Relaxed structures: Fm-3m Pt(111) on I41/a ZrGeO4(001)

10 cells of Pt(111) on 3 of ZrGeO4(001), with [1-21] along [100]; the film is strained by +5.0% and +1.0% in the plane and −3.6% along its normal. The learned potential PET-MAD placed the film on the substrate, for up to three pairs of terminations. DFT then relaxed up to 6 Å on each side of the interface, with the rest of the substrate held and the rest of the film rigid, and the same atoms of each slab alone.

The interface (Ge21O84Pt60Zr21), relaxed in r2SCAN+rVV10:
186
Lattice="4.8685 0 0 0 14.6057 0 0 0 44.8" pbc="T T F"
O 1.043 1.234 7.152
O 3.822 3.633 7.152
O 1.043 6.102 7.152
O 3.822 8.502 7.152
O 1.043 10.971 7.152
O 3.822 13.37 7.152
Ge 0 4.867 7.886
Ge 0 9.735 7.886
Ge 0 14.604 7.886
Zr 2.433 2.433 8.113
Zr 2.433 7.302 8.113
Zr 2.433 12.17 8.113
O 3.622 0.885 8.823
O 1.246 3.982 8.823
O 3.622 5.753 8.823
O 1.246 8.851 8.823
O 3.622 10.622 8.823
O 1.246 13.719 8.823
O 1.318 1.591 9.853
O 3.55 3.276 9.853
O 1.318 6.46 9.853
O 3.55 8.145 9.853
O 1.318 11.328 9.853
O 3.55 13.014 9.853
Ge 0 2.434 10.678
Zr 2.434 4.867 10.668
Ge 0 7.303 10.678
Zr 2.434 9.736 10.668
Ge 0 12.171 10.678
Zr 2.434 14.604 10.668
O 4.026 1.128 11.529
O 0.843 3.741 11.528
O 4.026 5.996 11.529
O 0.843 8.609 11.528
O 4.026 10.865 11.529
O 0.843 13.478 11.528
O 1.594 1.137 12.451
O 3.275 3.732 12.451
O 1.594 6.005 12.451
O 3.275 8.6 12.451
O 1.594 10.874 12.451
O 3.275 13.469 12.451
Zr 0 0 13.319
Ge 2.434 2.434 13.319
Zr 0 4.869 13.319
Ge 2.434 7.303 13.319
Zr 0 9.737 13.319
Ge 2.434 12.171 13.319
O 3.732 1.594 14.187
O 1.137 3.274 14.187
O 3.732 6.463 14.187
O 1.137 8.143 14.187
O 3.732 11.331 14.187
O 1.137 13.012 14.187
O 1.137 0.84 15.089
O 3.732 4.028 15.089
O 1.137 5.709 15.089
O 3.732 8.897 15.089
O 1.137 10.577 15.089
O 3.732 13.765 15.089
Ge 2.434 0 15.957
Zr 0 2.434 15.957
Ge 2.434 4.869 15.957
Zr 0 7.303 15.957
Ge 2.434 9.737 15.957
Zr 0 12.171 15.957
O 3.275 1.297 16.825
O 1.594 3.571 16.825
O 3.275 6.166 16.825
O 1.594 8.44 16.825
O 3.275 11.034 16.825
O 1.594 13.308 16.825
O 0.84 1.297 17.727
O 4.028 3.571 17.727
O 0.84 6.166 17.727
O 4.028 8.44 17.727
O 0.84 11.034 17.727
O 4.028 13.308 17.727
Ge 0 0 18.595
Zr 2.434 2.434 18.595
Ge 0 4.869 18.595
Zr 2.434 7.303 18.595
Ge 0 9.737 18.595
Zr 2.434 12.171 18.595
O 3.571 0.84 19.463
O 1.297 4.028 19.463
O 3.571 5.709 19.463
O 1.297 8.897 19.463
O 3.571 10.577 19.463
O 1.297 13.765 19.463
O 3.579 3.265 20.34
O 1.289 6.464 20.337
O 1.308 1.578 20.386
O 3.566 8.159 20.384
O 1.296 11.327 20.395
O 3.574 13.016 20.397
Ge 4.852 2.407 21.217
Zr 2.434 4.861 21.201
Ge 0.015 7.32 21.214
Zr 2.433 9.745 21.258
Ge 0.001 12.171 21.269
Zr 2.44 14.598 21.263
O 4.026 1.126 22.103
O 0.851 3.687 22.065
O 4.002 6.049 22.066
O 0.86 8.59 22.103
O 3.993 10.894 22.126
O 0.881 13.447 22.124
O 3.292 3.756 22.938
O 1.558 5.965 22.918
O 1.592 1.153 23.124
O 3.298 8.586 23.108
O 1.558 10.825 23.074
O 3.315 13.507 23.08
Zr 0.009 4.847 23.762
Ge 2.426 7.231 23.812
Ge 2.436 12.166 23.828
Ge 2.439 2.5 23.882
Zr 4.861 0.054 23.97
Zr 0.018 9.679 23.975
O 3.88 1.845 24.639
O 3.573 6.183 24.65
O 1.036 7.912 24.635
O 1.289 3.549 24.699
O 3.7 11.278 24.679
O 1.149 13.036 24.666
Pt 0.931 4.459 26.615
Pt 3.752 14.249 26.644
Pt 1.328 0.993 26.687
Pt 3.786 2.383 26.716
Pt 3.497 5.919 26.72
Pt 1.165 7.383 26.734
Pt 3.63 8.745 26.709
Pt 1.159 10.106 26.68
Pt 3.627 11.473 26.77
Pt 1.263 12.884 26.752
Pt 2.871 4.116 28.7
Pt 0.384 5.639 28.832
Pt 0.49 2.7 28.86
Pt 2.887 1.241 28.972
Pt 2.778 7.124 28.957
Pt 0.356 8.604 29.023
Pt 2.785 10.058 29.007
Pt 0.359 11.518 28.981
Pt 2.8 12.94 28.969
Pt 0.392 14.399 28.993
Pt 4.458 4.184 31.048
Pt 4.516 1.321 31.127
Pt 2.06 2.779 31.081
Pt 2.025 5.585 31.06
Pt 4.477 7.026 31.089
Pt 2.062 8.527 31.13
Pt 4.471 10.033 31.146
Pt 1.998 11.501 31.146
Pt 4.435 12.974 31.139
Pt 2.054 14.447 31.125
Pt 1.258 1.276 33.27
Pt 3.692 2.737 33.27
Pt 1.258 4.197 33.27
Pt 3.692 5.658 33.27
Pt 1.258 7.118 33.27
Pt 3.692 8.579 33.27
Pt 1.258 10.04 33.27
Pt 3.692 11.5 33.27
Pt 1.258 12.961 33.27
Pt 3.692 14.421 33.27
Pt 2.908 1.279 35.434
Pt 0.474 2.74 35.434
Pt 2.908 4.2 35.434
Pt 0.474 5.661 35.434
Pt 2.908 7.121 35.434
Pt 0.474 8.582 35.434
Pt 2.908 10.042 35.434
Pt 0.474 11.503 35.434
Pt 2.908 12.964 35.434
Pt 0.474 14.424 35.434
Pt 4.559 1.282 37.636
Pt 2.125 2.742 37.636
Pt 4.559 4.203 37.636
Pt 2.125 5.664 37.636
Pt 4.559 7.124 37.636
Pt 2.125 8.585 37.636
Pt 4.559 10.045 37.636
Pt 2.125 11.506 37.636
Pt 4.559 12.966 37.636
Pt 2.125 14.427 37.636

The strained slab of Fm-3m Pt(111) alone (Pt60), relaxed in r2SCAN+rVV10:
60
Lattice="4.8685 0 0 0 14.6057 0 0 0 24" pbc="T T F"
Pt 1.193 1.221 6.582
Pt 3.627 2.683 6.582
Pt 1.194 4.145 6.582
Pt 3.628 5.606 6.583
Pt 1.193 7.07 6.582
Pt 3.627 8.531 6.582
Pt 1.192 9.987 6.581
Pt 3.626 11.447 6.581
Pt 1.193 12.906 6.582
Pt 3.628 14.367 6.582
Pt 2.859 1.221 8.781
Pt 0.424 2.681 8.78
Pt 2.86 4.142 8.78
Pt 0.426 5.603 8.78
Pt 2.86 7.064 8.78
Pt 0.423 8.524 8.782
Pt 2.856 9.985 8.782
Pt 0.422 11.445 8.781
Pt 2.858 12.905 8.781
Pt 0.424 14.365 8.781
Pt 4.516 1.22 10.934
Pt 2.082 2.68 10.933
Pt 4.516 4.14 10.933
Pt 2.082 5.601 10.934
Pt 4.516 7.06 10.934
Pt 2.081 8.521 10.934
Pt 4.515 9.982 10.934
Pt 2.08 11.443 10.934
Pt 4.515 12.904 10.934
Pt 2.081 14.365 10.934
Pt 1.294 1.219 13.086
Pt 3.728 2.679 13.086
Pt 1.294 4.14 13.086
Pt 3.728 5.601 13.086
Pt 1.294 7.061 13.086
Pt 3.728 8.522 13.086
Pt 1.294 9.982 13.086
Pt 3.728 11.443 13.086
Pt 1.294 12.903 13.086
Pt 3.728 14.364 13.086
Pt 2.944 1.222 15.25
Pt 0.51 2.682 15.25
Pt 2.944 4.143 15.25
Pt 0.51 5.603 15.25
Pt 2.944 7.064 15.25
Pt 0.51 8.525 15.25
Pt 2.944 9.985 15.25
Pt 0.51 11.446 15.25
Pt 2.944 12.906 15.25
Pt 0.51 14.367 15.25
Pt 4.595 1.225 17.452
Pt 2.161 2.685 17.452
Pt 4.595 4.146 17.452
Pt 2.161 5.606 17.452
Pt 4.595 7.067 17.452
Pt 2.161 8.527 17.452
Pt 4.595 9.988 17.452
Pt 2.161 11.449 17.452
Pt 4.595 12.909 17.452
Pt 2.161 14.37 17.452
